Relaxed structures: Fm-3m SrO(100) on P63/mmc InSe(0001)

8 cells of SrO(100) on 7 of InSe(0001), with [01-1] along [1-100]; the film is strained by −3.2% and −4.2% in the plane and +2.2% along its normal. The learned potential PET-MAD placed the film on the substrate, for up to three pairs of terminations. DFT then relaxed up to 6 Å on each side of the interface, with the rest of the substrate held and the rest of the film rigid, and the same atoms of each slab alone.

The interface (42 In, 56 O, 42 Se and 56 Sr atoms), relaxed in r2SCAN+rVV10:
196
Lattice="0 6.9726 0 -14.0897 -3.4863 0 0 0 56" pbc="T T F"
Se -14.083 -1.156 7.332
Se -10.058 -1.156 7.332
Se -6.032 -1.156 7.332
Se -12.07 2.33 7.332
Se -8.045 2.33 7.332
Se -4.019 2.33 7.332
Se -2.006 5.816 7.332
In -12.071 -2.317 8.602
In -14.084 1.17 8.602
In -10.058 1.17 8.602
In -6.033 1.17 8.602
In -2.007 1.17 8.602
In -8.045 4.656 8.602
In -4.02 4.656 8.602
In -12.077 -2.324 11.4
In -10.064 1.162 11.4
In -6.038 1.162 11.4
In -2.013 1.162 11.4
In -8.051 4.648 11.4
In -4.026 4.648 11.4
In 0 4.648 11.4
Se -10.064 -1.162 12.667
Se -6.038 -1.162 12.667
Se -12.077 2.324 12.667
Se -8.051 2.324 12.667
Se -4.026 2.324 12.667
Se 0 2.324 12.667
Se -2.013 5.81 12.667
Se -12.077 -2.324 15.796
Se -10.064 1.162 15.796
Se -6.038 1.162 15.796
Se -2.013 1.162 15.796
Se -8.051 4.648 15.796
Se -4.026 4.648 15.796
Se 0 4.648 15.796
In -10.064 -1.162 17.064
In -6.038 -1.162 17.064
In -12.077 2.324 17.064
In -8.051 2.324 17.064
In -4.026 2.324 17.064
In 0 2.324 17.064
In -2.013 5.81 17.064
In -10.064 -1.162 19.855
In -6.038 -1.162 19.855
In -12.077 2.324 19.855
In -8.051 2.324 19.855
In -4.026 2.324 19.855
In 0 2.324 19.855
In -2.013 5.81 19.855
Se -12.077 -2.324 21.123
Se -10.064 1.162 21.123
Se -6.038 1.162 21.123
Se -2.013 1.162 21.123
Se -8.051 4.648 21.123
Se -4.026 4.648 21.123
Se 0 4.648 21.123
Se -10.064 -1.162 24.252
Se -6.038 -1.162 24.252
Se -12.077 2.324 24.252
Se -8.051 2.324 24.252
Se -4.026 2.324 24.252
Se 0 2.324 24.252
Se -2.013 5.81 24.252
In -12.077 -2.322 25.512
In -10.064 1.162 25.514
In -6.039 1.164 25.512
In -2.013 1.164 25.511
In -8.051 4.649 25.514
In -4.026 4.648 25.515
In 0 4.647 25.515
In -12.097 -2.342 28.305
In -14.078 1.124 28.305
In -10.036 1.134 28.303
In -6.013 1.143 28.304
In -2.01 1.148 28.306
In -8.078 4.622 28.304
In -4.038 4.613 28.304
Se -2.013 5.788 29.544
Se -10.081 -1.178 29.587
Se -6.052 -1.183 29.557
Se -12.062 2.302 29.555
Se -8.032 2.306 29.583
Se -4.015 2.309 29.611
Se -0.006 2.307 29.614
Sr -12.546 -1.08 32.848
Sr -1.981 2.407 32.845
Sr -9.023 -1.08 32.868
Sr -5.501 -1.081 32.884
Sr -12.55 2.405 32.886
Sr -9.029 2.406 32.87
Sr -5.505 2.406 32.85
Sr -1.981 5.892 32.889
O -10.787 0.661 32.972
O -7.263 0.663 32.973
O -3.741 0.663 32.972
O -0.22 0.663 32.972
O -10.788 4.149 32.972
O -7.265 4.147 32.972
O -3.742 4.147 32.972
O -0.219 4.147 32.971
O -12.547 -1.081 35.469
O -9.024 -1.081 35.472
O -5.503 -1.081 35.478
Sr -10.787 0.661 35.493
Sr -7.264 0.664 35.493
Sr -3.742 0.666 35.493
Sr -0.219 0.666 35.493
O -12.548 2.406 35.478
O -9.027 2.406 35.473
O -5.503 2.406 35.469
O -1.981 2.406 35.466
Sr -7.264 4.147 35.493
Sr -3.742 4.145 35.493
Sr -0.219 4.145 35.493
Sr -10.787 4.151 35.493
O -1.981 5.892 35.481
Sr -12.548 -1.081 38.118
Sr -9.025 -1.081 38.118
Sr -5.503 -1.081 38.118
O -10.787 0.662 38.118
O -7.264 0.662 38.118
O -3.742 0.662 38.118
O -0.219 0.662 38.118
Sr -12.548 2.405 38.118
Sr -9.025 2.405 38.118
Sr -5.503 2.405 38.118
Sr -1.981 2.405 38.118
O -10.787 4.149 38.118
O -7.264 4.149 38.118
O -3.742 4.149 38.118
O -0.219 4.149 38.118
Sr -1.981 5.892 38.118
O -12.548 -1.081 40.749
O -9.025 -1.081 40.749
O -5.503 -1.081 40.749
Sr -10.787 0.662 40.749
Sr -7.264 0.662 40.749
Sr -3.742 0.662 40.749
Sr -0.219 0.662 40.749
O -12.548 2.405 40.749
O -9.025 2.405 40.749
O -5.503 2.405 40.749
O -1.981 2.405 40.749
Sr -10.787 4.149 40.749
Sr -7.264 4.149 40.749
Sr -3.742 4.149 40.749
Sr -0.219 4.149 40.749
O -1.981 5.892 40.749
Sr -12.548 -1.081 43.38
Sr -9.025 -1.081 43.38
Sr -5.503 -1.081 43.38
O -10.787 0.662 43.38
O -7.264 0.662 43.38
O -3.742 0.662 43.38
O -0.219 0.662 43.38
Sr -12.548 2.405 43.38
Sr -9.025 2.405 43.38
Sr -5.503 2.405 43.38
Sr -1.981 2.405 43.38
O -10.787 4.149 43.38
O -7.264 4.149 43.38
O -3.742 4.149 43.38
O -0.219 4.149 43.38
Sr -1.981 5.892 43.38
O -12.547 -1.079 46.001
O -9.025 -1.079 46.001
O -5.503 -1.079 46.001
Sr -10.787 0.663 46.011
Sr -7.264 0.663 46.011
Sr -3.742 0.663 46.011
Sr -0.219 0.663 46.011
O -12.547 2.407 46.001
O -9.025 2.407 46.001
O -5.503 2.407 46.001
O -1.98 2.407 46.001
Sr -10.787 4.15 46.011
Sr -7.264 4.15 46.011
Sr -3.742 4.15 46.011
Sr -0.219 4.15 46.011
O -1.98 5.894 46.001
O -10.786 0.66 48.534
O -7.264 0.66 48.534
O -3.742 0.66 48.534
O -0.219 0.66 48.534
O -10.786 4.146 48.534
O -7.264 4.146 48.534
O -3.742 4.146 48.534
O -0.219 4.146 48.534
Sr -12.547 -1.082 48.631
Sr -9.024 -1.082 48.631
Sr -5.502 -1.082 48.631
Sr -12.547 2.405 48.631
Sr -9.024 2.405 48.631
Sr -5.502 2.405 48.631
Sr -1.98 2.405 48.631
Sr -1.98 5.891 48.631

The strained slab of Fm-3m SrO(100) alone (56 O and 56 Sr atoms), relaxed in r2SCAN+rVV10:
112
Lattice="0 6.9726 0 -14.0897 -3.4863 0 0 0 28.8" pbc="T T F"
Sr -12.546 -1.081 6.545
Sr -9.024 -1.081 6.545
Sr -5.501 -1.081 6.543
Sr -12.546 2.405 6.544
Sr -9.023 2.405 6.545
Sr -5.501 2.405 6.546
Sr -1.979 2.405 6.544
Sr -1.979 5.892 6.546
O -10.785 0.662 6.616
O -7.262 0.662 6.616
O -3.74 0.662 6.616
O -0.218 0.662 6.616
O -10.785 4.148 6.616
O -7.262 4.148 6.616
O -3.74 4.148 6.616
O -0.218 4.148 6.616
O -12.546 -1.08 9.121
O -9.024 -1.08 9.122
O -5.501 -1.08 9.122
O -12.546 2.406 9.121
O -9.024 2.406 9.121
O -5.502 2.406 9.122
O -1.979 2.406 9.122
O -1.979 5.892 9.122
Sr -10.785 0.663 9.151
Sr -7.263 0.663 9.151
Sr -3.74 0.662 9.151
Sr -0.218 0.663 9.151
Sr -10.785 4.149 9.151
Sr -7.263 4.149 9.151
Sr -3.741 4.149 9.151
Sr -0.218 4.149 9.151
Sr -12.546 -1.08 11.771
Sr -9.024 -1.08 11.771
Sr -5.501 -1.08 11.771
O -10.785 0.663 11.771
O -7.263 0.663 11.771
O -3.74 0.663 11.771
O -0.218 0.663 11.771
Sr -12.546 2.406 11.771
Sr -9.024 2.406 11.771
Sr -5.501 2.406 11.771
Sr -1.979 2.406 11.771
O -10.785 4.149 11.771
O -7.263 4.149 11.771
O -3.74 4.149 11.771
O -0.218 4.149 11.771
Sr -1.979 5.893 11.771
O -12.546 -1.08 14.402
O -9.024 -1.08 14.402
O -5.501 -1.08 14.402
Sr -10.785 0.663 14.402
Sr -7.263 0.663 14.402
Sr -3.74 0.663 14.402
Sr -0.218 0.663 14.402
O -12.546 2.406 14.402
O -9.024 2.406 14.402
O -5.501 2.406 14.402
O -1.979 2.406 14.402
Sr -10.785 4.149 14.402
Sr -7.263 4.149 14.402
Sr -3.74 4.149 14.402
Sr -0.218 4.149 14.402
O -1.979 5.893 14.402
Sr -12.546 -1.08 17.033
Sr -9.024 -1.08 17.033
Sr -5.501 -1.08 17.033
O -10.785 0.663 17.033
O -7.263 0.663 17.033
O -3.74 0.663 17.033
O -0.218 0.663 17.033
Sr -12.546 2.406 17.033
Sr -9.024 2.406 17.033
Sr -5.501 2.406 17.033
Sr -1.979 2.406 17.033
O -10.785 4.149 17.033
O -7.263 4.149 17.033
O -3.74 4.149 17.033
O -0.218 4.149 17.033
Sr -1.979 5.893 17.033
O -12.546 -1.078 19.654
O -9.024 -1.078 19.654
O -5.501 -1.078 19.654
Sr -10.785 0.664 19.664
Sr -7.263 0.664 19.664
Sr -3.74 0.664 19.664
Sr -0.218 0.664 19.664
O -12.546 2.408 19.654
O -9.024 2.408 19.654
O -5.501 2.408 19.654
O -1.979 2.408 19.654
Sr -10.785 4.15 19.664
Sr -7.263 4.15 19.664
Sr -3.74 4.15 19.664
Sr -0.218 4.15 19.664
O -1.979 5.894 19.654
O -10.785 0.661 22.187
O -7.262 0.661 22.187
O -3.74 0.661 22.187
O -0.217 0.661 22.187
O -10.785 4.147 22.187
O -7.262 4.147 22.187
O -3.74 4.147 22.187
O -0.217 4.147 22.187
Sr -12.545 -1.081 22.284
Sr -9.023 -1.081 22.284
Sr -5.501 -1.081 22.284
Sr -12.545 2.406 22.284
Sr -9.023 2.406 22.284
Sr -5.501 2.406 22.284
Sr -1.978 2.406 22.284
Sr -1.978 5.892 22.284
